Relaxed structures from a DFT study of an N dangling bond (backed by two Si) near the interface of nitrided SiO2 on Si(001)

They can include metastable forms and reference structures, such as a clean host or a free molecule. Learned potentials proposed many of the starting structures, and made any amorphous part.

A reaction's end (H6N9O79Si169, net moment 1 μB), relaxed in r2SCAN:
263
Lattice="12.1738 0 0 0 12.1738 0 0.1774 0.0424 29.7856" pbc="T T T"
O 0.761 5.77 0.133
O 4.863 9.83 0.193
Si 1.605 0.27 0.32
Si 10.682 11.7 0.284
O 7.195 2.631 0.401
Si 8.762 3.043 0.51
O 1.297 3.411 0.645
Si 4.039 5.375 0.562
Si 10.768 7.89 0.591
Si 6.371 10.355 0.582
Si 5.782 1.899 0.664
Si 8.492 6.99 0.723
Si 3.409 9.272 0.718
Si 0.082 6.346 1.548
Si 9.792 1.249 1.71
Si 1.418 2.195 1.731
Si 10.942 9.883 1.819
Si 4.86 3.658 1.924
Si 8.621 4.953 1.886
Si 3.754 7.283 1.889
Si 7.349 8.637 1.913
Si 6.114 0.02 2.008
Si 2.412 10.94 1.962
Si 11.641 1.828 3.079
Si 10.563 5.442 3.083
Si 1.835 6.754 3.128
Si 8.037 0.614 3.203
Si 3.078 2.962 3.25
Si 6.748 4.321 3.197
Si 5.557 7.915 3.245
Si 9.166 9.283 3.246
Si 0.595 10.304 3.245
Si 4.243 11.634 3.29
Si 0.035 0.029 4.535
Si 7.382 2.471 4.537
Si 11.062 3.643 4.512
Si 2.427 4.88 4.492
Si 9.86 7.322 4.453
Si 6.152 6.1 4.608
Si 1.253 8.505 4.593
Si 4.899 9.756 4.577
Si 3.701 1.241 4.69
Si 8.58 11.029 4.664
Si 5.577 1.854 5.948
Si 9.216 3.075 5.885
Si 0.66 4.272 5.913
Si 4.271 5.484 5.881
Si 8.028 6.72 5.873
Si 11.602 7.919 5.924
Si 3.086 9.132 5.932
Si 6.725 10.381 5.942
Si 1.838 0.617 5.956
Si 10.431 11.61 5.963
Si 6.141 0.022 7.315
Si 9.807 1.268 7.292
Si 1.263 2.467 7.299
Si 4.917 3.686 7.279
Si 8.605 4.903 7.265
Si 0.047 6.098 7.283
Si 3.693 7.297 7.283
Si 7.376 8.532 7.261
Si 11.019 9.751 7.295
Si 2.472 10.955 7.294
Si 7.985 0.628 8.641
Si 3.095 3.069 8.65
Si 6.754 4.31 8.622
Si 5.538 7.913 8.621
Si 9.183 9.148 8.643
Si 4.3 11.578 8.646
Si 11.621 1.867 8.661
Si 10.409 5.514 8.652
Si 1.871 6.704 8.654
Si 0.67 10.336 8.664
Si 3.684 1.231 9.994
Si 7.368 2.467 9.967
Si 11.031 3.703 10.011
Si 2.508 4.9 10.031
Si 6.152 6.12 10.023
Si 9.788 7.333 10.026
Si 1.261 8.512 10.042
Si 4.902 9.733 9.992
Si 8.577 10.969 10.003
Si 0.061 12.185 9.986
Si 5.529 1.854 11.301
Si 9.192 3.095 11.326
Si 6.731 10.344 11.335
Si 10.423 11.568 11.34
Si 1.871 0.605 11.369
Si 0.682 4.287 11.386
Si 4.328 5.542 11.408
Si 7.972 6.72 11.402
Si 11.6 7.93 11.411
Si 3.087 9.125 11.397
Si 9.839 1.261 12.625
Si 6.081 12.183 12.636
Si 1.31 2.443 12.718
Si 4.987 3.676 12.683
Si 8.588 4.872 12.749
Si 12.219 6.093 12.761
Si 3.712 7.358 12.833
Si 7.341 8.553 12.75
Si 10.996 9.777 12.766
Si 2.424 10.94 12.752
Si 7.959 0.661 13.855
Si 11.648 1.816 14.047
Si 3.188 3.055 14.02
Si 4.27 11.558 14.043
Si 6.771 4.253 14.117
Si 10.417 5.419 14.13
Si 9.159 9.182 14.105
Si 1.829 6.734 14.151
Si 5.568 7.98 14.204
Si 0.612 10.356 14.199
Si 8.527 11.134 15.309
Si 3.756 1.229 15.386
Si 7.41 2.36 15.361
Si 2.525 4.841 15.369
Si 9.79 7.289 15.382
Si 12.186 0.051 15.535
Si 11.043 3.569 15.495
Si 6.167 6.049 15.503
Si 1.179 8.524 15.602
Si 4.96 9.886 15.558
Si 5.755 1.287 16.629
Si 1.864 0.917 16.746
Si 9.364 2.415 16.678
Si 0.882 3.871 16.713
Si 4.171 5.819 16.733
Si 7.933 6.974 16.735
Si 6.618 11.228 16.702
Si 10.113 12.177 16.701
Si 3.185 8.892 16.812
Si 11.379 8.073 16.892
H 10.792 9.442 16.934
O 3.708 7.358 17.024
O 7.255 8.493 17.015
O 1.391 2.406 17.283
H 5.581 1.853 17.992
O 0.732 4.898 17.967
O 2.329 12.15 18.01
O 9.014 3.222 18.104
O 4.231 5.166 18.228
N 9.959 11.34 18.245
O 0.412 10.477 18.381
N 7.183 10.806 18.36
Si 7.041 9.101 18.523
N 3.006 9.487 18.451
Si 1.951 10.794 18.827
Si 8.411 6.688 19.034
O 5.565 8.725 19.023
Si 8.473 11.669 19.105
Si 11.198 10.579 19.216
O 8.194 1.098 19.282
Si 11.193 7.47 19.251
O 8.136 8.284 19.417
Si 8.379 2.702 19.511
Si 0.843 5.227 19.547
O 7.143 5.844 19.554
Si 4.072 8.74 19.618
Si 3.811 5.591 19.746
N 9.952 6.208 19.676
O 0.433 6.796 19.73
O 6.904 3.292 19.887
O 3.709 7.195 19.951
O 2.343 4.978 20.086
N 10.967 9.02 20.057
O 11.883 4.342 20.288
O 1.96 11.027 20.422
O 11.337 11.706 20.392
Si 6.549 4.732 20.56
O 8.76 11.152 20.617
Si 10.366 4.797 20.707
O 4.949 4.925 20.687
N 9.394 3.304 20.791
O 4.051 9.629 20.975
Si 10.088 11.677 21.432
Si 2.915 10.577 21.651
Si 10.733 9.014 21.801
O 7.34 4.995 21.95
O 9.831 0.906 22.083
O 10.491 5.344 22.245
Si 9.304 2.405 22.309
O 9.423 8.19 22.254
O 3.465 11.944 22.302
O 10.487 10.498 22.433
O 12.04 8.473 22.591
O 2.169 9.696 22.766
O 7.833 2.243 23.001
O 5.836 0.511 23.063
O 10.376 3.012 23.334
Si 7.046 5.646 23.405
Si 10.983 4.49 23.542
O 5.445 5.535 23.473
O 7.43 7.214 23.55
Si 4.306 0.319 23.558
O 0.418 4.435 23.609
Si 0.943 9.114 23.625
Si 8.737 8.169 23.739
Si 6.985 1.231 23.967
O 2.883 5.247 24
O 3.842 1.764 24.158
O 8.388 9.649 24.316
O 7.925 0.072 24.524
O 7.785 4.779 24.551
Si 4.359 5.43 24.634
O 1.413 7.921 24.606
O 0.371 10.298 24.551
Si 1.565 4.638 24.718
H 9.661 7.526 24.668
O 4.164 11.386 24.735
O 10.364 5.039 24.918
O 10.279 11.45 25.078
O 6.186 1.974 25.196
Si 8.718 11.007 25.17
Si 4.638 2.455 25.429
O 4.635 4.077 25.478
O 4.502 6.782 25.513
O 1.872 3.292 25.554
Si 8.973 4.614 25.658
Si 11.656 10.936 25.73
O 1.088 5.651 25.862
O 5.358 9.375 25.887
Si 0.881 7.223 25.966
Si 4.364 10.643 26.139
O 9.048 3.124 26.243
O 11.486 7.434 26.243
Si 5.259 7.853 26.466
O 0.342 12.078 26.477
O 2.977 9.993 26.705
O 8.341 10.787 26.713
O 6.732 7.339 26.806
N 3.786 2.036 26.892
O 8.734 5.659 26.852
O 11.278 9.884 26.891
Si 2.307 2.925 27.072
O 1.69 7.769 27.242
O 9.204 8.209 27.263
Si 10.8 8.421 27.318
O 4.857 11.728 27.251
O 10.84 1.606 27.47
Si 8.151 7.006 27.481
Si 9.322 2.215 27.595
H 6.266 4.168 27.63
Si 12.228 0.884 27.74
H 6.611 3.517 27.733
Si 2.862 8.733 27.726
O 1.202 2.005 27.767
O 4.293 7.954 27.771
Si 4.213 0.829 28.036
N 8.217 1.071 27.957
O 2.357 4.245 28.048
Si 8.411 11.636 28.118
O 9.507 3.354 28.81
O 11.342 8.115 28.803
O 2.936 0.346 28.934
O 9.845 11.237 28.91
O 7.305 10.805 29.021
O 5.257 1.48 29.075
O 7.935 6.792 29.062
H 5.138 5.647 29.208
O 2.555 9.182 29.24
N 0.198 0.105 29.327
Si 2.101 4.695 29.596

A reaction's end (H6N9O79Si169, net moment 1 μB), relaxed in r2SCAN:
263
Lattice="12.1738 0 0 0 12.1738 0 0.1774 0.0424 29.7856" pbc="T T T"
O 0.747 5.765 0.133
O 4.863 9.844 0.167
O 7.221 2.577 0.315
Si 10.697 11.719 0.333
Si 1.613 0.286 0.367
Si 8.768 3.043 0.558
O 1.291 3.406 0.64
Si 4.033 5.381 0.554
Si 10.769 7.876 0.596
Si 6.361 10.363 0.609
Si 5.782 1.907 0.668
Si 8.488 6.992 0.728
Si 3.416 9.276 0.721
Si 0.076 6.336 1.56
Si 9.795 1.256 1.737
Si 1.413 2.206 1.748
Si 10.944 9.872 1.808
Si 4.856 3.661 1.902
Si 8.612 4.96 1.885
Si 3.757 7.289 1.876
Si 7.349 8.642 1.903
Si 6.104 0.031 2.005
Si 2.419 10.934 1.966
Si 11.646 1.839 3.103
Si 10.56 5.437 3.091
Si 1.84 6.752 3.124
Si 8.028 0.614 3.219
Si 6.739 4.32 3.198
Si 5.558 7.916 3.243
Si 9.166 9.283 3.246
Si 0.596 10.3 3.246
Si 3.081 2.967 3.251
Si 4.24 11.637 3.301
Si 9.857 7.325 4.447
Si 0.037 0.023 4.532
Si 7.379 2.472 4.535
Si 11.055 3.646 4.524
Si 2.431 4.88 4.487
Si 6.148 6.103 4.601
Si 1.252 8.504 4.587
Si 4.898 9.757 4.571
Si 3.702 1.243 4.69
Si 8.579 11.025 4.661
Si 9.208 3.078 5.893
Si 0.662 4.276 5.914
Si 4.27 5.486 5.883
Si 8.026 6.72 5.87
Si 11.602 7.916 5.921
Si 3.087 9.132 5.93
Si 6.724 10.377 5.942
Si 1.838 0.619 5.956
Si 5.575 1.859 5.951
Si 10.43 11.611 5.962
Si 6.141 0.021 7.309
Si 9.805 1.266 7.289
Si 1.261 2.468 7.295
Si 4.917 3.689 7.279
Si 8.601 4.907 7.264
Si 0.046 6.099 7.28
Si 3.692 7.3 7.279
Si 7.375 8.532 7.257
Si 11.02 9.751 7.288
Si 2.473 10.955 7.289
Si 7.984 0.627 8.64
Si 3.093 3.069 8.648
Si 6.752 4.313 8.624
Si 5.538 7.913 8.62
Si 9.183 9.149 8.639
Si 4.3 11.579 8.643
Si 11.618 1.868 8.659
Si 10.408 5.513 8.65
Si 1.87 6.706 8.652
Si 0.669 10.336 8.661
Si 3.684 1.231 9.991
Si 7.367 2.467 9.964
Si 11.029 3.703 10.008
Si 2.506 4.9 10.028
Si 6.151 6.122 10.023
Si 9.788 7.333 10.022
Si 1.261 8.513 10.038
Si 4.902 9.734 9.989
Si 8.578 10.968 10
Si 0.061 12.186 9.982
Si 5.529 1.854 11.299
Si 9.192 3.094 11.324
Si 6.731 10.345 11.333
Si 10.423 11.569 11.337
Si 1.871 0.604 11.366
Si 0.682 4.287 11.383
Si 4.327 5.542 11.406
Si 7.972 6.721 11.4
Si 11.6 7.931 11.408
Si 3.086 9.127 11.394
Si 9.839 1.261 12.623
Si 6.082 12.184 12.635
Si 1.31 2.443 12.716
Si 4.986 3.676 12.681
Si 8.588 4.873 12.746
Si 7.34 8.554 12.748
Si 12.219 6.093 12.758
Si 3.711 7.359 12.83
Si 10.997 9.778 12.763
Si 2.424 10.941 12.75
Si 7.96 0.662 13.855
Si 11.648 1.816 14.044
Si 3.188 3.056 14.019
Si 4.27 11.559 14.041
Si 6.771 4.252 14.113
Si 10.417 5.418 14.127
Si 1.828 6.734 14.148
Si 9.159 9.184 14.102
Si 5.567 7.98 14.2
Si 0.612 10.357 14.197
Si 8.527 11.134 15.309
Si 3.756 1.23 15.384
Si 7.41 2.361 15.362
Si 2.524 4.842 15.369
Si 9.789 7.289 15.377
Si 12.187 0.052 15.533
Si 11.043 3.569 15.494
Si 6.164 6.047 15.499
Si 1.181 8.525 15.6
Si 4.959 9.885 15.556
Si 5.755 1.286 16.628
Si 1.866 0.919 16.742
Si 9.365 2.414 16.676
Si 0.881 3.87 16.712
Si 4.171 5.82 16.73
Si 7.932 6.972 16.726
Si 6.618 11.227 16.7
Si 10.114 12.178 16.697
Si 3.187 8.892 16.809
Si 11.379 8.071 16.888
H 10.792 9.439 16.946
O 3.709 7.358 17.034
O 7.253 8.489 17.016
O 1.391 2.407 17.285
H 5.582 1.847 17.994
O 0.726 4.892 17.971
O 2.333 12.153 18.009
O 9.02 3.216 18.111
O 4.231 5.165 18.229
N 9.96 11.342 18.247
O 0.416 10.481 18.384
N 7.183 10.802 18.362
Si 7.042 9.098 18.522
N 3.009 9.489 18.452
Si 1.956 10.798 18.822
Si 8.412 6.684 19.022
O 5.569 8.72 19.032
Si 8.473 11.663 19.103
Si 11.195 7.466 19.243
Si 11.2 10.581 19.211
O 8.194 1.091 19.296
O 8.138 8.279 19.416
Si 8.38 2.695 19.512
Si 0.842 5.223 19.549
O 7.145 5.84 19.55
Si 4.072 8.738 19.615
Si 3.81 5.591 19.743
N 9.951 6.203 19.675
O 0.431 6.792 19.735
O 6.905 3.286 19.889
O 3.708 7.194 19.956
O 2.342 4.977 20.09
N 10.972 9.019 20.053
O 11.883 4.34 20.299
O 1.964 11.035 20.42
O 11.338 11.705 20.395
Si 6.547 4.729 20.55
O 8.76 11.145 20.619
Si 10.364 4.796 20.703
O 4.949 4.924 20.687
N 9.393 3.296 20.798
O 4.051 9.626 20.977
Si 10.087 11.671 21.43
Si 2.919 10.581 21.644
Si 10.742 9.012 21.791
O 7.341 4.988 21.943
O 9.819 0.893 22.1
O 10.483 5.34 22.248
O 9.435 8.182 22.249
Si 9.306 2.399 22.313
O 3.476 11.948 22.297
O 10.489 10.492 22.433
O 12.047 8.468 22.587
O 2.17 9.714 22.769
O 7.841 2.242 23.033
O 5.845 0.507 23.084
O 10.378 3.007 23.343
Si 7.048 5.644 23.391
Si 10.989 4.486 23.534
O 5.45 5.529 23.473
O 7.434 7.21 23.542
Si 4.306 0.32 23.558
O 0.423 4.434 23.603
Si 0.951 9.105 23.617
Si 8.744 8.16 23.726
Si 6.986 1.229 23.987
O 2.894 5.242 24.002
O 3.852 1.773 24.154
O 8.391 9.645 24.303
O 7.791 4.778 24.542
O 7.924 0.074 24.568
Si 4.368 5.432 24.638
O 1.433 7.908 24.59
O 0.369 10.268 24.565
Si 1.571 4.639 24.712
H 9.659 7.524 24.667
O 4.151 11.396 24.739
O 10.376 5.035 24.921
O 10.29 11.444 25.087
O 6.184 1.956 25.237
Si 8.734 10.992 25.153
Si 4.627 2.458 25.436
O 1.879 3.293 25.545
O 4.655 4.08 25.486
O 4.51 6.788 25.506
Si 8.976 4.637 25.645
Si 11.665 10.915 25.741
O 1.09 5.649 25.856
O 5.357 9.388 25.889
Si 0.894 7.223 25.955
Si 4.353 10.65 26.142
O 11.497 7.444 26.22
O 9.052 3.137 26.25
Si 5.261 7.862 26.464
O 0.356 12.055 26.486
O 2.973 9.999 26.711
O 8.361 10.759 26.707
O 6.74 7.356 26.792
N 3.771 2.043 26.897
O 8.722 5.652 26.855
O 11.262 9.882 26.911
Si 2.287 2.932 27.073
O 1.695 7.771 27.233
O 4.849 11.743 27.248
O 9.213 8.197 27.256
Si 10.811 8.402 27.321
O 10.794 1.486 27.476
Si 8.146 7.008 27.486
Si 9.39 2.262 27.581
O 1.149 2.023 27.734
Si 2.863 8.735 27.732
Si 12.241 0.844 27.76
N 8.227 1.045 27.846
H 7.262 1.343 27.77
O 4.295 7.957 27.766
H 6.302 4.176 27.885
Si 4.207 0.843 28.046
O 2.338 4.245 28.048
Si 8.438 11.547 28.12
O 9.533 3.308 28.832
O 11.346 8.083 28.799
O 9.858 11.328 28.897
O 2.942 0.41 28.967
O 5.344 1.471 29.012
O 7.291 10.851 29.025
O 7.929 6.793 29.059
H 5.12 5.619 29.177
O 2.556 9.186 29.24
N 0.21 0.105 29.343
Si 2.092 4.697 29.604

A reaction's end (H6N9O79Si169, net moment 1 μB), relaxed in r2SCAN:
263
Lattice="12.1738 0 0 0 12.1738 0 0.1774 0.0424 29.7856" pbc="T T T"
O 0.759 5.752 0.127
O 4.88 9.827 0.175
Si 10.71 11.694 0.309
Si 1.584 0.32 0.393
O 7.192 2.714 0.351
Si 8.776 3.059 0.508
Si 4.042 5.369 0.544
Si 5.816 1.906 0.608
O 1.311 3.391 0.629
Si 10.765 7.9 0.595
Si 6.389 10.354 0.562
Si 8.491 6.991 0.73
Si 3.416 9.282 0.686
Si 0.085 6.346 1.536
Si 9.782 1.252 1.703
Si 1.386 2.23 1.782
Si 10.963 9.881 1.842
Si 4.858 3.642 1.897
Si 8.626 4.958 1.895
Si 3.76 7.289 1.862
Si 7.358 8.646 1.913
Si 6.131 0.034 1.975
Si 2.425 10.94 1.959
Si 11.611 1.854 3.097
Si 10.566 5.457 3.088
Si 1.843 6.763 3.112
Si 8.036 0.619 3.199
Si 6.741 4.32 3.184
Si 5.558 7.923 3.232
Si 3.084 2.977 3.254
Si 9.172 9.293 3.251
Si 0.615 10.31 3.257
Si 4.26 11.648 3.27
Si 0.041 0.043 4.533
Si 7.382 2.478 4.533
Si 11.052 3.665 4.529
Si 2.437 4.897 4.49
Si 9.864 7.332 4.457
Si 6.152 6.105 4.595
Si 1.266 8.506 4.594
Si 4.908 9.767 4.565
Si 3.708 1.247 4.682
Si 8.583 11.038 4.665
Si 5.581 1.86 5.945
Si 9.209 3.087 5.891
Si 0.668 4.283 5.911
Si 4.278 5.496 5.881
Si 8.027 6.725 5.867
Si 11.611 7.926 5.923
Si 3.099 9.141 5.928
Si 6.729 10.387 5.94
Si 1.846 0.626 5.952
Si 10.437 11.62 5.96
Si 6.146 0.028 7.313
Si 9.812 1.276 7.29
Si 1.272 2.477 7.295
Si 4.922 3.694 7.277
Si 8.603 4.914 7.269
Si 0.055 6.107 7.284
Si 3.703 7.309 7.283
Si 7.381 8.537 7.258
Si 11.027 9.76 7.293
Si 2.479 10.963 7.29
Si 7.991 0.634 8.64
Si 3.102 3.078 8.649
Si 6.757 4.317 8.625
Si 10.415 5.521 8.65
Si 5.547 7.92 8.623
Si 9.19 9.154 8.639
Si 4.306 11.585 8.645
Si 11.628 1.875 8.658
Si 1.88 6.714 8.652
Si 0.678 10.344 8.662
Si 0.07 0.019 9.984
Si 3.692 1.239 9.992
Si 7.375 2.473 9.967
Si 11.039 3.71 10.008
Si 2.517 4.909 10.03
Si 6.158 6.127 10.026
Si 9.796 7.34 10.024
Si 1.27 8.521 10.041
Si 4.91 9.74 9.992
Si 8.585 10.975 10.001
Si 5.537 1.861 11.301
Si 9.202 3.1 11.324
Si 6.739 10.35 11.334
Si 10.432 11.574 11.337
Si 1.881 0.611 11.367
Si 0.692 4.294 11.384
Si 4.335 5.548 11.411
Si 7.982 6.726 11.401
Si 11.61 7.937 11.409
Si 3.096 9.132 11.397
Si 9.85 1.266 12.623
Si 6.089 12.189 12.635
Si 1.321 2.449 12.716
Si 4.994 3.681 12.685
Si 8.599 4.878 12.747
Si 7.351 8.559 12.749
Si 12.229 6.1 12.759
Si 3.722 7.365 12.834
Si 11.007 9.784 12.765
Si 2.434 10.947 12.753
Si 7.969 0.665 13.85
Si 11.661 1.82 14.045
Si 3.197 3.057 14.025
Si 4.28 11.565 14.045
Si 6.782 4.26 14.114
Si 10.428 5.424 14.128
Si 9.169 9.187 14.104
Si 1.839 6.739 14.152
Si 5.58 7.986 14.204
Si 0.624 10.362 14.198
Si 8.538 11.14 15.307
Si 3.764 1.231 15.394
Si 7.42 2.365 15.354
Si 2.535 4.845 15.371
Si 9.802 7.294 15.38
Si 12.201 0.056 15.537
Si 11.057 3.574 15.491
Si 6.18 6.056 15.502
Si 1.192 8.53 15.602
Si 4.973 9.892 15.559
Si 5.769 1.295 16.628
Si 9.375 2.421 16.667
Si 0.893 3.874 16.717
Si 4.185 5.824 16.731
Si 7.947 6.981 16.735
Si 6.632 11.237 16.702
Si 10.126 12.183 16.696
Si 1.876 0.917 16.762
Si 3.2 8.898 16.812
Si 11.391 8.079 16.89
H 10.801 9.446 16.931
O 3.721 7.362 17.023
O 7.275 8.503 17.014
O 1.401 2.41 17.289
H 5.599 1.864 17.991
O 0.738 4.899 17.97
O 2.332 12.157 18.036
O 9.018 3.239 18.085
O 4.248 5.168 18.225
N 9.974 11.347 18.241
O 0.428 10.467 18.376
N 7.199 10.817 18.361
Si 7.06 9.113 18.521
N 3.026 9.492 18.451
Si 1.962 10.788 18.838
Si 8.427 6.7 19.036
O 5.585 8.731 19.02
Si 8.49 11.683 19.102
Si 11.21 7.477 19.248
Si 11.213 10.578 19.208
O 8.211 1.114 19.271
O 8.156 8.297 19.416
Si 8.391 2.72 19.495
Si 0.859 5.236 19.549
O 7.158 5.862 19.563
Si 4.092 8.742 19.616
Si 3.828 5.594 19.743
N 9.969 6.219 19.677
O 0.452 6.807 19.724
O 6.919 3.31 19.881
O 3.728 7.198 19.945
O 2.359 4.984 20.083
N 10.978 9.024 20.057
O 11.902 4.361 20.302
O 1.96 10.989 20.439
O 11.366 11.707 20.378
Si 6.564 4.746 20.564
O 8.783 11.176 20.617
Si 10.381 4.812 20.708
O 4.963 4.931 20.689
N 9.414 3.319 20.768
O 4.073 9.623 20.978
Si 10.122 11.689 21.421
Si 2.916 10.533 21.669
Si 10.736 9.019 21.8
O 7.346 5.014 21.958
O 9.897 0.926 22.065
Si 9.31 2.405 22.27
O 10.488 5.349 22.253
O 9.411 8.215 22.254
O 3.439 11.901 22.342
O 10.509 10.508 22.424
O 12.03 8.461 22.601
O 2.194 9.61 22.77
O 7.808 2.206 22.871
O 5.822 0.438 23.098
O 10.317 3.025 23.35
Si 7.051 5.654 23.419
O 5.448 5.548 23.485
Si 4.283 0.294 23.587
O 0.398 4.396 23.601
Si 10.962 4.486 23.552
O 7.448 7.22 23.585
Si 0.941 9.089 23.637
Si 8.742 8.202 23.747
Si 6.985 1.243 23.904
O 2.867 5.255 23.981
O 3.842 1.762 24.145
O 8.394 9.692 24.315
O 7.971 0.138 24.509
O 7.785 4.763 24.548
O 0.404 10.327 24.512
Si 4.34 5.448 24.627
Si 1.558 4.614 24.696
H 9.687 7.581 24.67
O 1.344 7.907 24.662
O 4.108 11.407 24.8
O 10.354 5.031 24.937
O 6.208 2.123 25.049
O 10.32 11.487 25.038
Si 8.756 11.058 25.15
Si 4.649 2.485 25.393
O 1.902 3.274 25.525
O 4.602 4.106 25.493
O 4.466 6.804 25.498
Si 8.958 4.605 25.673
Si 11.676 10.93 25.7
O 1.05 5.6 25.846
O 5.3 9.381 25.931
Si 0.825 7.163 26.003
Si 4.225 10.587 26.168
O 9.024 3.122 26.287
O 11.432 7.349 26.301
H 6.354 0.192 26.486
Si 5.218 7.849 26.484
O 0.359 12.031 26.509
O 2.843 9.84 26.608
O 8.43 10.846 26.707
O 6.691 7.341 26.826
O 11.261 9.833 26.801
H 6.771 0.678 26.859
N 3.826 2.032 26.873
O 8.687 5.656 26.855
Si 2.337 2.92 27.047
O 1.632 7.651 27.309
O 9.164 8.211 27.269
Si 10.762 8.408 27.315
O 10.901 1.646 27.419
O 4.56 11.585 27.398
Si 8.114 7.004 27.492
Si 9.393 2.24 27.636
Si 12.257 0.881 27.738
O 1.24 1.986 27.724
Si 2.794 8.658 27.724
O 4.243 7.912 27.786
O 2.365 4.235 28.032
Si 4.183 0.84 28.063
N 8.369 1.066 28.121
Si 8.499 11.614 28.156
O 9.586 3.391 28.833
O 11.313 8.172 28.809
O 9.912 11.154 28.931
O 5.354 1.443 28.998
O 7.345 10.787 29.002
O 2.941 0.547 29.068
O 7.92 6.788 29.075
H 5.144 5.615 29.185
O 2.544 9.205 29.218
N 0.208 0.138 29.346
Si 2.104 4.682 29.583
